Relaxed surfaces of CaAg10Al2 (Immm)

Miller indices refer to the conventional cell with roughly a = 9.3 Å, b = 9.3 Å, c = 5.5 Å. A slab's termination, or an adsorbate's site, needn't be the most stable one. Unless it was free, the lattice is the bulk crystal's, which may come from another functional.

A (011) slab (30 Ag, 6 Al and 3 Ca atoms), relaxed in r2SCAN with the first 13 atoms held:
39
Lattice="7.1584 0 0 0.8996 7.1016 0 0 0 27.6183" pbc="T T F"
Ag 2.857 0.654 12.222
Ag 5.511 1.703 12.222
Ag 1.007 2.752 12.222
Ag 2.382 5.254 12.222
Ca 5.961 5.254 12.222
Ag 3.879 3.419 13.761
Ag 8.048 7.093 13.872
Ag 4.463 0.779 14.579
Al 6.429 2.61 14.579
Ag 1.334 4.33 14.579
Al 3.397 6.05 14.579
Ag 1.778 1.567 15.285
Ag 5.947 5.241 15.396
Ag 7.555 3.553 7.432
Ag 4.474 7.049 7.432
Ca 8.006 7.056 7.617
Ag 4.875 2.44 7.754
Ag 3.033 4.53 7.754
Ag 2.142 1.887 8.965
Ag 5.845 5.152 8.979
Al 4.613 0.734 9.87
Ag 6.637 2.585 9.87
Al 1.307 4.484 9.87
Ag 3.398 6.26 9.87
Ag 3.812 3.36 10.646
Ag 8.024 7.072 10.715
Ag 6.112 0.947 16.858
Ca 3.884 3.423 16.912
Ag 1.707 5.945 16.858
Ag 7.489 3.401 16.967
Ag 4.315 7.002 16.967
Ag 1.852 1.632 18.624
Ag 5.956 5.249 18.593
Al 4.471 0.782 19.232
Al 1.337 4.337 19.232
Ag 6.38 2.588 19.389
Ag 3.369 6.004 19.389
Ag 7.894 6.957 19.495
Ag 3.747 3.303 19.918

A (011) slab (60 Ag, 12 Al and 6 Ca atoms), relaxed in r2SCAN with the first 30 atoms held:
78
Lattice="7.1584 0 0 -1.7991 14.2033 0 0 0 29.1573" pbc="T T F"
Ag 0.883 5.531 12.222
Ag -0.017 12.632 12.222
Ag 5.052 1.856 12.333
Ag 4.152 8.958 12.333
Ag 2.367 1.069 13.04
Al 0.401 2.899 13.04
Ag 5.496 4.62 13.04
Al 3.433 6.34 13.04
Ag 1.467 8.17 13.04
Al -0.499 10.001 13.04
Ag 4.596 11.721 13.04
Al 2.533 13.442 13.04
Ag 6.839 0.281 13.746
Ag 5.94 7.383 13.746
Ag 2.951 3.708 13.857
Ag 2.051 10.81 13.857
Ag 3.972 0.943 15.396
Ag 1.318 1.993 15.396
Ag 5.822 3.042 15.396
Ca 0.868 5.544 15.396
Ag 4.448 5.544 15.396
Ag 3.073 8.045 15.396
Ag 0.419 9.094 15.396
Ag 4.923 10.144 15.396
Ca -0.031 12.645 15.396
Ag 3.548 12.645 15.396
Ag 6.844 0.277 16.935
Ag 5.945 7.379 16.935
Ag 2.955 3.704 17.046
Ag 2.056 10.806 17.046
Ag 2.138 10.729 7.712
Ag 6.031 7.251 8.066
Ag 6.974 0.216 8.174
Ag -0.491 9.975 8.211
Ag 2.558 13.431 8.222
Ag 0.54 2.934 8.292
Ag 3.425 6.214 8.277
Al 2.35 1.065 8.422
Al 5.518 4.643 8.413
Al 1.421 8.171 8.391
Al 4.58 11.764 8.397
Ag 4.865 2.04 8.848
Ag 4.034 9.045 8.946
Ag -0.044 12.646 9.022
Ag 0.783 5.633 9.176
Ca 2.926 3.737 10.592
Ag 5.593 10.768 10.648
Ag 3.457 0.196 10.654
Ag 6.464 3.647 10.659
Ag 2.535 7.329 10.657
Ca 2.039 10.823 10.715
Ag 0.751 1.234 10.776
Ag 5.118 6.227 10.766
Ag -0.19 8.322 10.756
Ag 4.257 13.329 10.768
Ag 0.19 2.907 17.74
Ag 3.372 6.515 17.729
Al 2.212 1.034 17.751
Al 5.504 4.801 17.762
Al 1.288 8.135 17.768
Ag -0.667 10.019 17.75
Al 4.613 11.88 17.757
Ag 2.52 13.634 17.761
Ag 3.846 9.226 18.439
Ag 4.696 2.17 18.589
Ag 0.907 5.501 18.664
Ag 0.055 12.581 18.65
Ag 1.927 2.74 19.871
Ag 3.78 4.81 19.862
Ag 1.047 9.838 19.914
Ag 2.895 11.962 19.929
Ca 6.866 0.253 20.025
Ca 5.907 7.418 20.093
Ag 3.251 0.274 20.184
Ag 6.406 3.827 20.187
Ag 2.363 7.316 20.212
Ag 5.549 10.962 20.207
Ag 3.48 9.558 21.307

A (100) slab (30 Ag, 6 Al and 3 Ca atoms), relaxed in r2SCAN with the first 13 atoms held:
39
Lattice="5.4788 0 0 0 9.2383 0 0 0 27.8202" pbc="T T F"
Ag 2.739 4.619 12.243
Al 2.739 0 13.137
Ag 1.37 2.31 13.211
Ag 4.109 2.31 13.211
Ag 1.37 6.929 13.211
Ag 4.109 6.929 13.211
Al 0 4.619 13.284
Ag 0 0 14.178
Ag 2.739 1.385 15.577
Ag 0 3.017 15.577
Ca 2.739 4.619 15.577
Ag 0 6.221 15.577
Ag 2.739 7.853 15.577
Ag 0 0 7.78
Al 2.739 0 8.487
Ag 1.364 2.32 8.489
Ag 4.114 2.32 8.489
Ag 1.364 6.919 8.489
Ag 4.114 6.919 8.489
Al 0 4.619 8.575
Ag 2.739 4.619 9.383
Ca 0 0 10.824
Ag 2.739 1.568 10.846
Ag 2.739 7.67 10.846
Ag 0 3.223 10.891
Ag 0 6.015 10.891
Ag 0 0 16.972
Al 0 4.619 17.849
Ag 1.38 2.339 17.908
Ag 4.099 2.339 17.908
Ag 1.38 6.899 17.908
Ag 4.099 6.899 17.908
Al 2.739 0 18.033
Ag 2.739 4.619 19.173
Ca 0 0 20.112
Ag 0 3.207 20.231
Ag 0 6.031 20.231
Ag 2.739 1.736 20.282
Ag 2.739 7.502 20.282

A (101) slab (30 Ag, 6 Al and 3 Ca atoms), relaxed in r2SCAN with the first 13 atoms held:
39
Lattice="7.1584 0 0 -1.1971 7.0576 0 0 0 28.0233" pbc="T T F"
Ag 1.483 1.771 12.252
Ca 5.062 1.771 12.252
Ag -0.01 4.242 12.252
Ag 4.463 5.3 12.252
Ag 1.778 6.358 12.252
Al 2.497 3.937 13.474
Ag -1.089 6.966 13.922
Ag 2.98 1.433 14.623
Ag 0.434 2.656 14.623
Ag 5.047 3.88 14.623
Ag 3.415 6.185 14.623
Ag 0.761 5.404 15.323
Al 5.53 1.376 15.771
Ag 3.649 0.098 7.434
Ag 6.475 3.443 7.434
Ca -1.135 7.005 7.588
Ag 1.953 2.581 7.803
Ag 3.743 4.7 7.803
Al 4.536 2.215 8.744
Ag 1.059 5.152 8.947
Ag 2.532 0.795 9.884
Ag -0.054 2.057 9.87
Ag 5.601 4.429 9.884
Ag 3.924 6.766 9.87
Ag 2.832 3.654 10.615
Al -0.717 6.652 11.048
Ag 0.963 1 16.857
Ca 2.903 3.595 16.945
Ag 5.136 5.941 16.857
Ag -0.57 3.503 17.038
Ag 2.413 7.034 17.038
Al 0.499 5.625 18.295
Ag 5.045 1.785 18.615
Ag 2.491 0.907 19.442
Ag 0.853 3.129 19.421
Ag 5.483 4.45 19.442
Ag 3.019 5.693 19.421
Ag 7.007 0.128 19.464
Al 3.382 3.189 20.196

A (110) slab (40 Ag, 8 Al and 4 Ca atoms), relaxed in r2SCAN with the first 20 atoms held:
52
Lattice="5.4788 0 0 0 13.227 0 0 0 28.243" pbc="T T F"
Ag 2.739 5.655 11.962
Ag 0 12.269 11.962
Al 0 1.802 12.417
Al 2.739 8.416 12.417
Ag 2.739 2.547 13.144
Ag 0 4.516 13.13
Ag 0 9.161 13.144
Ag 2.739 11.129 13.13
Ag 1.37 0.242 14.122
Ag 4.109 0.242 14.122
Ag 1.37 6.855 14.122
Ag 4.109 6.855 14.122
Ag 0 2.581 15.113
Ag 2.739 4.549 15.099
Ag 2.739 9.194 15.113
Ag 0 11.163 15.099
Al 0 5.294 15.826
Al 2.739 11.908 15.826
Ag 2.739 1.441 16.281
Ag 0 8.055 16.281
Ag 1.407 0.123 7.741
Ag 4.072 0.123 7.741
Ag 2.739 2.555 8.482
Ag 2.739 10.902 8.525
Ag 0 4.636 8.627
Ag 0 9.081 8.553
Al 2.739 5.269 9.181
Al 0 11.685 9.188
Ag 2.739 7.871 9.496
Ag 0 1.307 9.768
Ca 2.739 0.164 10.758
Ag 1.371 3.511 10.808
Ag 4.108 3.511 10.808
Ca 0 6.81 10.834
Ag 1.374 10.054 10.83
Ag 4.105 10.054 10.83
Ca 0 0.286 17.409
Ag 1.371 3.585 17.435
Ag 4.108 3.585 17.435
Ag 1.374 10.269 17.413
Ag 4.105 10.269 17.413
Ca 2.739 6.932 17.485
Ag 0 5.789 18.475
Ag 2.739 12.453 18.747
Al 2.739 1.828 19.062
Al 0 8.638 19.056
Ag 0 2.461 19.616
Ag 2.739 9.421 19.718
Ag 0 11.243 19.69
Ag 2.739 4.542 19.761
Ag 1.407 6.973 20.502
Ag 4.072 6.973 20.502

A (001) slab (40 Ag, 8 Al and 4 Ca atoms), relaxed in r2SCAN:
52
Lattice="9.2383 0 0 0 9.4661 0 0 0 25.9776" pbc="T T F"
Ag 2.299 2.526 7.598
Ag 6.939 2.526 7.598
Ag 4.619 1.756 8.845
Ag 1.471 9.408 8.791
Ag 7.767 9.408 8.791
Al 0 2.307 8.94
Ca 4.619 4.913 8.852
Al 0 7.065 9.009
Ag 1.369 4.685 9.174
Ag 7.869 4.685 9.174
Ag 4.619 8.538 9.364
Ag 2.385 7.104 10.056
Ag 6.854 7.104 10.056
Ag 2.292 2.186 10.319
Ag 6.946 2.186 10.319
Ag 3.041 4.671 11.585
Ag 6.197 4.671 11.585
Ag 0 6.063 11.598
Al 4.619 6.923 11.603
Ca 0 9.417 11.603
Al 4.619 2.42 11.657
Ag 0 3.226 11.706
Ag 3.23 9.425 11.795
Ag 6.008 9.425 11.795
Ag 2.273 7.059 12.891
Ag 6.965 7.059 12.891
Ag 2.346 2.326 13.086
Ag 6.892 2.326 13.086
Ag 1.389 4.692 14.182
Ag 7.849 4.692 14.182
Al 0 7.153 14.321
Ag 4.619 7.959 14.272
Ag 4.619 1.33 14.38
Al 0 2.19 14.375
Ca 4.619 4.684 14.375
Ag 1.578 9.404 14.393
Ag 7.66 9.404 14.393
Ag 2.327 6.919 15.658
Ag 6.912 6.919 15.658
Ag 2.234 2.371 15.922
Ag 7.004 2.371 15.922
Ag 0 3.805 16.614
Ag 3.25 9.418 16.804
Ag 5.988 9.418 16.804
Al 4.619 2.332 16.969
Al 4.619 7.04 17.038
Ca 0 0.18 17.126
Ag 0 6.489 17.132
Ag 3.148 4.675 17.187
Ag 6.09 4.675 17.187
Ag 2.32 7.259 18.379
Ag 6.919 7.259 18.379
